Relaxed structures: Fd-3m PrPt2(111) on P-3m1 BaMg2Sb2(0001)

3 cells of PrPt2(111) on 4 of BaMg2Sb2(0001), with [11-2] along [11-20]; the film is strained by +0.4% and +0.4% in the plane and −0.2% along its normal. The learned potential PET-MAD placed the film on the substrate, for up to three pairs of terminations. DFT then relaxed up to 6 Å on each side of the interface, with the rest of the substrate held and the rest of the film rigid, and the same atoms of each slab alone.

The interface (12 Ba, 24 Mg, 18 Pr, 36 Pt and 24 Sb atoms), relaxed in r2SCAN+rVV10:
114
Lattice="9.5518 0 0 -4.7759 8.2721 0 0 0 50.4" pbc="T T F"
Mg 2.383 1.381 6.978
Mg 7.159 1.381 6.978
Mg -0.004 5.517 6.978
Mg 4.771 5.517 6.978
Sb -0.002 2.758 7.512
Sb 4.774 2.758 7.512
Sb -2.39 6.894 7.512
Sb 2.386 6.894 7.512
Ba 0.001 0.003 9.816
Ba 4.777 0.003 9.816
Ba -2.387 4.139 9.816
Ba 2.389 4.139 9.816
Sb 2.388 1.379 11.999
Sb 7.164 1.379 11.999
Sb 0 5.515 11.999
Sb 4.776 5.515 11.999
Mg 0 2.757 12.876
Mg 4.776 2.757 12.876
Mg -2.388 6.893 12.876
Mg 2.388 6.893 12.876
Mg 2.388 1.379 14.894
Mg 7.164 1.379 14.894
Mg 0 5.515 14.894
Mg 4.776 5.515 14.894
Sb 0 2.757 15.772
Sb 4.776 2.757 15.772
Sb -2.388 6.893 15.772
Sb 2.388 6.893 15.772
Ba 0 0 17.96
Ba 4.776 0 17.96
Ba -2.388 4.136 17.96
Ba 2.388 4.136 17.96
Sb 2.388 1.379 20.148
Sb 7.164 1.379 20.148
Sb 0 5.515 20.148
Sb 4.776 5.515 20.148
Mg 0 2.757 21.025
Mg 4.776 2.757 21.025
Mg -2.388 6.893 21.025
Mg 2.388 6.893 21.025
Mg 2.388 1.379 23.043
Mg 7.164 1.379 23.043
Mg 0 5.515 23.043
Mg 4.776 5.515 23.043
Sb 0 2.757 23.921
Sb 4.776 2.757 23.921
Sb -2.388 6.893 23.921
Sb 2.388 6.893 23.921
Ba 4.788 0.004 26.074
Ba 9.536 0.009 26.09
Ba 2.393 4.107 26.115
Ba -2.394 4.208 26.142
Sb 2.397 1.24 28.215
Sb 0.094 5.57 28.285
Sb 4.691 5.582 28.327
Sb 7.164 1.576 28.428
Pr 2.375 7.088 29.793
Mg 4.603 0.976 29.924
Mg 0.219 0.974 29.969
Mg -0.938 3.651 29.999
Mg 5.711 3.659 30.041
Pr -2.362 6.719 30.309
Pr 2.389 3.623 30.477
Pt 4.629 2.439 32.129
Pt 0.114 2.505 32.143
Pt 2.349 0.945 32.187
Pt 7.171 4.022 32.18
Pt 0.015 5.216 32.234
Pt 4.777 7.84 32.167
Pt -0.038 7.878 32.163
Pt 4.715 5.13 32.295
Pt 2.346 6.42 32.441
Pr 7.159 1.15 33.137
Pr -2.379 6.569 33.876
Pr 2.376 3.772 33.954
Pt 4.01 1.072 34.422
Pt -0.799 3.771 34.436
Pt 4.047 6.617 34.473
Pr 0.677 1.037 34.955
Pr 5.63 3.73 34.978
Pr 0.844 6.676 35.027
Pt 5.59 1.066 36.661
Pt 3.206 2.445 36.665
Pt 7.981 2.444 36.658
Pt 0.814 3.823 36.661
Pt -1.57 5.203 36.665
Pt 3.205 5.201 36.658
Pt 5.59 6.58 36.661
Pt -1.57 7.958 36.658
Pt 3.206 7.96 36.665
Pr 0.814 1.068 38.342
Pr 5.59 3.825 38.342
Pr 0.814 6.583 38.342
Pt 7.183 1.067 38.891
Pt 2.407 3.825 38.891
Pt -2.369 6.582 38.891
Pr 3.996 1.07 39.503
Pr -0.78 3.828 39.503
Pr 3.996 6.585 39.503
Pt 8.776 1.057 41.118
Pt 1.603 2.455 41.114
Pt 6.398 2.455 41.116
Pt 4 3.815 41.118
Pt 1.622 5.212 41.116
Pt 6.379 5.212 41.114
Pt -0.776 6.572 41.118
Pt -3.154 7.97 41.116
Pt 1.603 7.97 41.114
Pr 4.001 1.077 43.034
Pr -0.775 3.834 43.034
Pr 4.001 6.591 43.034
Pt 0.825 1.083 43.329
Pt 5.601 3.84 43.329
Pt 0.825 6.597 43.329

The strained slab of Fd-3m PrPt2(111) alone (18 Pr and 36 Pt atoms), relaxed in r2SCAN+rVV10:
54
Lattice="9.5518 0 0 -4.7759 8.2721 0 0 0 26.88" pbc="T T F"
Pr 3.956 6.624 6.637
Pr 2.244 3.513 7.604
Pr -2.049 6.579 7.622
Pr 7.106 1.229 8.312
Pt 4.82 5.199 8.858
Pt 2.401 6.544 8.963
Pt 4.852 7.955 8.967
Pt 2.363 0.987 9.136
Pt 0.13 5.217 9.11
Pt 0.053 2.481 9.217
Pt 4.628 2.559 9.184
Pt 7.2 4.029 9.182
Pt -0.009 7.958 9.196
Pr 2.429 3.847 10.985
Pr -2.368 6.597 10.993
Pt 4.103 6.431 11.269
Pt 3.88 1.082 11.367
Pt -0.686 3.983 11.367
Pr 1.101 7.015 11.749
Pr 0.335 1.052 11.751
Pr 5.835 3.451 11.769
Pt 5.607 1.082 13.594
Pt 3.223 2.462 13.597
Pt 7.998 2.46 13.591
Pt 0.831 3.839 13.594
Pt -1.553 5.219 13.597
Pt 3.222 5.218 13.591
Pt 5.607 6.597 13.594
Pt -1.554 7.975 13.591
Pt 3.223 7.976 13.597
Pr 0.831 1.084 15.274
Pr 5.607 3.842 15.274
Pr 0.831 6.599 15.274
Pt 7.199 1.084 15.823
Pt 2.423 3.841 15.823
Pt -2.352 6.599 15.823
Pr 4.013 1.087 16.436
Pr -0.763 3.844 16.436
Pr 4.013 6.601 16.436
Pt 1.619 2.471 18.047
Pt 6.414 2.471 18.048
Pt 1.638 5.229 18.048
Pt 6.395 5.229 18.047
Pt -3.137 7.986 18.048
Pt 1.619 7.986 18.047
Pt 8.792 1.074 18.05
Pt 4.016 3.831 18.05
Pt -0.759 6.588 18.05
Pr 4.017 1.093 19.966
Pr -0.758 3.85 19.966
Pr 4.017 6.608 19.966
Pt 0.842 1.099 20.261
Pt 5.617 3.856 20.261
Pt 0.841 6.614 20.261

The interface (12 Ba, 24 Mg, 18 Pr, 36 Pt and 24 Sb atoms), relaxed in r2SCAN+rVV10:
114
Lattice="9.5518 0 0 -4.7759 8.2721 0 0 0 50.4" pbc="T T F"
Mg 2.383 1.381 6.929
Mg 7.159 1.381 6.929
Mg -0.004 5.517 6.929
Mg 4.771 5.517 6.929
Sb -0.002 2.758 7.462
Sb 4.774 2.758 7.462
Sb -2.39 6.894 7.462
Sb 2.386 6.894 7.462
Ba 0.001 0.003 9.767
Ba 4.777 0.003 9.767
Ba -2.387 4.139 9.767
Ba 2.389 4.139 9.767
Sb 2.388 1.379 11.949
Sb 7.164 1.379 11.949
Sb 0 5.515 11.949
Sb 4.776 5.515 11.949
Mg 0 2.757 12.826
Mg 4.776 2.757 12.826
Mg -2.388 6.893 12.826
Mg 2.388 6.893 12.826
Mg 2.388 1.379 14.845
Mg 7.164 1.379 14.845
Mg 0 5.515 14.845
Mg 4.776 5.515 14.845
Sb 0 2.757 15.722
Sb 4.776 2.757 15.722
Sb -2.388 6.893 15.722
Sb 2.388 6.893 15.722
Ba 0 0 17.91
Ba 4.776 0 17.91
Ba -2.388 4.136 17.91
Ba 2.388 4.136 17.91
Sb 2.388 1.379 20.098
Sb 7.164 1.379 20.098
Sb 0 5.515 20.098
Sb 4.776 5.515 20.098
Mg 0 2.757 20.975
Mg 4.776 2.757 20.975
Mg -2.388 6.893 20.975
Mg 2.388 6.893 20.975
Mg 2.388 1.379 22.994
Mg 7.164 1.379 22.994
Mg 0 5.515 22.994
Mg 4.776 5.515 22.994
Sb 0 2.757 23.871
Sb 4.776 2.757 23.871
Sb -2.388 6.893 23.871
Sb 2.388 6.893 23.871
Ba 0.003 8.269 25.986
Ba -0.007 0.034 26.075
Ba -2.353 4.115 26.073
Ba 2.359 4.108 26.069
Sb 7.336 1.351 28.377
Sb 2.29 1.536 28.376
Sb -0.1 5.329 28.389
Sb 4.783 5.512 28.368
Mg 4.95 2.706 28.594
Mg 2.25 6.744 28.584
Mg -2.421 7.065 28.59
Mg -0.018 2.719 30.47
Pt 1.606 0.225 30.685
Pt 6.558 2.594 30.693
Pt 1.369 5.39 30.691
Pr 3.256 2.809 31.263
Pr -1.733 5.503 31.253
Pr 3.196 8.108 31.259
Pt 5.581 4.098 32.897
Pt 3.169 5.477 32.896
Pt 5.564 6.883 32.894
Pt 5.603 1.343 32.986
Pt 0.764 1.355 32.986
Pt -1.575 2.753 32.988
Pt 0.799 4.08 32.985
Pt 0.779 6.846 32.986
Pt -1.605 8.261 32.981
Pr 3.197 2.738 34.624
Pr -1.603 5.496 34.625
Pr 3.188 8.235 34.626
Pt 4.776 5.489 35.128
Pt 0.003 2.735 35.203
Pt -0.004 8.249 35.157
Pr 6.388 2.731 35.694
Pr 1.586 5.472 35.69
Pr -3.192 8.262 35.691
Pt 3.986 1.357 37.39
Pt 8.761 1.356 37.383
Pt 1.594 2.735 37.386
Pt -0.79 4.115 37.39
Pt 3.985 4.113 37.383
Pt 6.37 5.492 37.386
Pt -0.791 6.87 37.383
Pt 3.986 6.872 37.39
Pt 1.594 8.25 37.386
Pr 6.37 2.74 39.074
Pr 1.594 5.498 39.074
Pr -3.182 8.255 39.074
Pt 3.188 2.739 39.635
Pt -1.588 5.497 39.635
Pt 3.188 8.254 39.635
Pr 0 2.743 40.132
Pr 4.776 5.501 40.132
Pr 0 8.258 40.132
Pt 2.391 1.348 41.9
Pt 7.165 1.372 41.896
Pt 4.797 2.738 41.897
Pt 2.389 4.129 41.896
Pt 7.167 4.106 41.9
Pt 0.021 5.495 41.897
Pt -2.387 6.886 41.896
Pt 2.391 6.863 41.9
Pt -4.754 8.252 41.897
Pr 0.001 2.743 43.406
Pr 4.777 5.5 43.406
Pr 0.001 8.257 43.406

The strained slab of Fd-3m PrPt2(111) alone (18 Pr and 36 Pt atoms), relaxed in r2SCAN+rVV10:
54
Lattice="9.5518 0 0 -4.7759 8.2721 0 0 0 25.92" pbc="T T F"
Pt 1.566 0.012 6.682
Pt 6.437 2.707 6.682
Pt 1.55 5.4 6.685
Pr 8.023 0.051 7.069
Pr 3.106 2.702 7.075
Pr -1.552 5.394 7.074
Pt 0.8 1.308 8.913
Pt 5.566 1.326 8.871
Pt 7.945 2.692 8.911
Pt 0.794 4.081 8.907
Pt 5.569 4.063 8.881
Pt 3.168 5.452 8.879
Pt 0.807 6.825 8.882
Pt 5.572 6.837 8.869
Pt -1.604 8.197 8.882
Pr 3.197 2.695 10.489
Pr -1.601 5.466 10.488
Pr 3.173 8.195 10.485
Pt -0.003 2.697 11.075
Pt 4.775 5.46 11.057
Pt 0.002 8.215 11.058
Pr 6.372 2.695 11.618
Pr 1.588 5.446 11.622
Pr -3.188 8.214 11.617
Pt 3.984 1.32 13.287
Pt 8.759 1.318 13.28
Pt 1.592 2.697 13.283
Pt -0.792 4.077 13.287
Pt 3.983 4.076 13.28
Pt 6.368 5.455 13.283
Pt -0.793 6.833 13.28
Pt 3.984 6.834 13.287
Pt 1.592 8.212 13.283
Pr 6.367 2.703 14.971
Pr 1.592 5.46 14.971
Pr -3.184 8.218 14.971
Pt 3.186 2.702 15.532
Pt -1.59 5.459 15.532
Pt 3.186 8.216 15.532
Pr -0.002 2.706 16.03
Pr 4.774 5.463 16.03
Pr -0.002 8.22 16.03
Pt 2.389 1.311 17.797
Pt 7.163 1.334 17.793
Pt 4.795 2.7 17.794
Pt 2.387 4.092 17.793
Pt 7.165 4.068 17.797
Pt 0.019 5.457 17.794
Pt -2.389 6.849 17.793
Pt 2.389 6.825 17.797
Pt 4.795 8.215 17.794
Pr -0.001 2.705 19.303
Pr 4.775 5.462 19.303
Pr -0.001 8.22 19.303

The interface (12 Ba, 24 Mg, 18 Pr, 36 Pt and 24 Sb atoms), relaxed in r2SCAN+rVV10:
114
Lattice="9.5518 0 0 -4.7759 8.2721 0 0 0 50.4" pbc="T T F"
Mg 2.383 1.381 7.158
Mg 7.159 1.381 7.158
Mg -0.004 5.517 7.158
Mg 4.771 5.517 7.158
Sb -0.002 2.758 7.691
Sb 4.774 2.758 7.691
Sb -2.39 6.894 7.691
Sb 2.386 6.894 7.691
Ba 0.001 0.003 9.996
Ba 4.777 0.003 9.996
Ba -2.387 4.139 9.996
Ba 2.389 4.139 9.996
Sb 2.388 1.379 12.178
Sb 7.164 1.379 12.178
Sb 0 5.515 12.178
Sb 4.776 5.515 12.178
Mg 0 2.757 13.056
Mg 4.776 2.757 13.056
Mg -2.388 6.893 13.056
Mg 2.388 6.893 13.056
Mg 2.388 1.379 15.074
Mg 7.164 1.379 15.074
Mg 0 5.515 15.074
Mg 4.776 5.515 15.074
Sb 0 2.757 15.951
Sb 4.776 2.757 15.951
Sb -2.388 6.893 15.951
Sb 2.388 6.893 15.951
Ba 0 0 18.139
Ba 4.776 0 18.139
Ba -2.388 4.136 18.139
Ba 2.388 4.136 18.139
Sb 2.388 1.379 20.327
Sb 7.164 1.379 20.327
Sb 0 5.515 20.327
Sb 4.776 5.515 20.327
Mg 0 2.757 21.205
Mg 4.776 2.757 21.205
Mg -2.388 6.893 21.205
Mg 2.388 6.893 21.205
Mg 2.388 1.379 23.223
Mg 7.164 1.379 23.223
Mg 0 5.515 23.223
Mg 4.776 5.515 23.223
Sb 0 2.757 24.101
Sb 4.776 2.757 24.101
Sb -2.388 6.893 24.101
Sb 2.388 6.893 24.101
Ba -0.006 0.02 26.133
Ba 4.735 0.057 26.23
Ba 2.405 4.152 26.426
Ba 7.124 4.179 26.362
Sb -0.003 5.674 28.287
Sb 7.218 1.316 28.382
Sb 2.093 1.439 28.569
Sb 4.797 5.291 29.335
Mg 4.692 2.078 29.629
Mg -0.481 3.264 29.625
Mg 2.174 6.846 29.593
Mg 4.693 8.263 29.718
Pr -1.785 7.167 30.443
Pr 2.467 3.792 31.482
Pr 7.157 1.274 31.767
Pt 3.889 6.817 31.792
Pt 4.183 1.191 32.055
Pt -0.6 3.811 32.12
Pr 5.857 4.386 32.426
Pr 0.961 0.976 32.755
Pr 0.785 6.589 32.815
Pt 3.311 5.278 34.185
Pt 3.309 2.549 34.251
Pt -1.501 5.277 34.314
Pt 5.679 6.673 34.29
Pt -1.473 8.036 34.283
Pt 3.286 8.024 34.28
Pt 5.674 1.171 34.395
Pt -1.453 2.523 34.379
Pt 0.939 3.908 34.354
Pr 5.698 3.908 35.9
Pr 0.956 1.177 36.036
Pr 0.943 6.664 36.063
Pt 2.583 3.934 36.528
Pt -2.26 6.685 36.542
Pt 7.328 1.109 36.559
Pr 4.13 1.152 37.069
Pr -0.645 3.91 37.069
Pr 4.13 6.667 37.069
Pt -0.647 1.151 38.75
Pt 1.744 2.529 38.747
Pt 4.129 3.908 38.75
Pt -3.031 5.286 38.747
Pt -0.646 6.666 38.75
Pt 1.744 8.044 38.747
Pt 6.521 2.53 38.754
Pt 1.746 5.288 38.754
Pt -3.03 8.045 38.754
Pr 4.128 1.155 40.465
Pr -0.648 3.913 40.465
Pr 4.128 6.67 40.465
Pt 0.945 1.153 40.946
Pt 5.721 3.91 40.946
Pt 0.946 6.668 40.946
Pr 7.309 1.16 42.078
Pr 2.533 3.917 42.078
Pr -2.243 6.675 42.078
Pt 2.565 1.159 43.128
Pt 4.909 2.515 43.128
Pt 0.136 2.563 43.124
Pt -2.211 3.916 43.128
Pt 0.133 5.272 43.128
Pt 4.912 5.32 43.124
Pt 2.565 6.673 43.128
Pt 4.909 8.03 43.128
Pt 0.136 8.078 43.124

The strained slab of Fd-3m PrPt2(111) alone (18 Pr and 36 Pt atoms), relaxed in r2SCAN+rVV10:
54
Lattice="9.5518 0 0 -4.7759 8.2721 0 0 0 25.6" pbc="T T F"
Pr 7.199 1.211 7.061
Pr 2.423 3.968 7.061
Pr -2.353 6.726 7.061
Pt 4.03 1.238 7.579
Pt -0.746 3.995 7.579
Pt 4.03 6.752 7.579
Pr 0.831 1.21 8.267
Pr 5.607 3.967 8.267
Pr 0.831 6.725 8.267
Pt 5.624 1.225 9.829
Pt 3.224 2.611 9.829
Pt 8.004 2.605 9.828
Pt 0.848 3.982 9.829
Pt -1.552 5.369 9.829
Pt 3.228 5.363 9.828
Pt 5.624 6.739 9.829
Pt -1.548 8.12 9.828
Pt 3.224 8.126 9.829
Pr 0.842 1.229 11.575
Pr 5.618 3.986 11.575
Pr 0.842 6.744 11.575
Pt 7.208 1.228 12.079
Pt 2.432 3.985 12.079
Pt -2.344 6.742 12.079
Pr 4.025 1.226 12.61
Pr -0.751 3.983 12.61
Pr 4.025 6.741 12.61
Pt 8.799 1.224 14.291
Pt 1.639 2.603 14.288
Pt 6.416 2.604 14.294
Pt 4.024 3.982 14.291
Pt 1.64 5.361 14.294
Pt 6.415 5.36 14.288
Pt -0.752 6.739 14.291
Pt -3.136 8.119 14.294
Pt 1.639 8.117 14.288
Pr 4.022 1.229 16.006
Pr -0.754 3.986 16.006
Pr 4.022 6.744 16.006
Pt 0.84 1.227 16.486
Pt 5.616 3.984 16.486
Pt 0.84 6.741 16.486
Pr 7.203 1.233 17.619
Pr 2.427 3.991 17.619
Pr -2.349 6.748 17.619
Pt 2.459 1.232 18.669
Pt 0.03 2.636 18.665
Pt 4.804 2.588 18.669
Pt 7.235 3.989 18.669
Pt 0.028 5.346 18.669
Pt 4.806 5.394 18.665
Pt 2.459 6.747 18.669
Pt 4.804 8.103 18.669
Pt 0.03 8.151 18.665
